Relaxed surfaces of InBiF8 (P6222)

Miller indices refer to the conventional cell with roughly a = 7.3 Å, c = 10.3 Å. A slab's termination, or an adsorbate's site, needn't be the most stable one. Unless it was free, the lattice is the bulk crystal's, which may come from another functional.

A (10-10) slab (9 Bi, 72 F and 9 In atoms), relaxed in r2SCAN+rVV10 with the first 36 atoms held:
90
Lattice="7.4126 0 0 0 10.4735 0 0 0 33.7184" pbc="T T F"
F 0.153 5.237 12.668
F 7.26 8.728 12.668
Bi 1.853 5.237 13.649
Bi 5.559 8.728 13.649
F 3.553 5.237 14.631
F 3.859 8.728 14.631
F 1.007 3.847 14.848
F 6.406 10.118 14.848
F 3.706 1.746 14.896
F 1.238 6.627 14.982
F 6.174 7.338 14.982
F 0 1.746 15.655
F 6.369 5.237 16.257
F 1.043 8.728 16.257
F 2.245 0.356 16.726
F 5.168 3.135 16.726
In 0 0 16.859
Bi 3.706 1.746 16.859
In 0 3.491 16.859
In 0 6.982 16.859
F 5.168 0.356 16.993
F 2.245 3.135 16.993
F 1.043 5.237 17.461
F 6.369 8.728 17.461
F 0 1.746 18.064
F 6.174 6.627 18.737
F 1.238 7.338 18.737
F 3.706 1.746 18.822
F 6.406 3.847 18.87
F 1.007 10.118 18.87
F 3.859 5.237 19.087
F 3.553 8.728 19.087
Bi 5.559 5.237 20.069
Bi 1.853 8.728 20.069
F 7.26 5.237 21.051
F 0.153 8.728 21.051
F 4.139 4.21 7.984
Bi 1.127 8.782 8.268
F 6.87 6.257 8.443
F 0.344 0.657 8.527
F 2.735 10.003 8.64
F 2.63 7.38 8.697
F 4.313 1.464 8.94
F 0.52 5.7 9.197
F 1.795 2.871 9.474
F 6.395 3.088 9.531
In 4.008 3.559 9.817
F 4.953 8.608 9.773
F 0.474 8.613 10.109
F 2.622 5.231 10.201
Bi 0.3 1.764 10.261
In 4.039 0.041 10.401
F 5.051 5.35 10.496
F 6.275 0.388 10.639
In 3.738 6.983 10.553
F 1.806 0.604 10.936
F 2.95 8.859 11.131
F 4.098 2.087 11.27
F 0.092 2.505 12.057
F 5.017 7.269 12.336
F 2.503 6.731 12.409
F 2.62 3.834 12.464
F 4.741 10.209 12.495
F 4.741 3.756 21.223
F 2.503 7.234 21.309
F 2.62 10.13 21.254
F 5.017 6.696 21.382
F 0.092 0.986 21.661
F 4.098 1.405 22.449
F 2.95 5.106 22.588
F 1.806 2.887 22.782
F 6.275 3.103 23.079
In 3.738 6.982 23.166
F 5.051 8.615 23.223
In 4.039 3.45 23.317
Bi 0.3 1.727 23.457
F 2.622 8.733 23.517
F 0.474 5.352 23.609
F 4.953 5.357 23.945
In 4.008 10.406 23.901
F 6.395 0.403 24.187
F 1.795 0.62 24.244
F 0.52 8.265 24.522
F 4.313 2.027 24.779
F 2.63 6.585 25.021
F 2.735 3.962 25.079
F 0.344 2.834 25.191
F 6.87 7.708 25.275
Bi 1.127 5.183 25.45
F 4.139 9.755 25.734
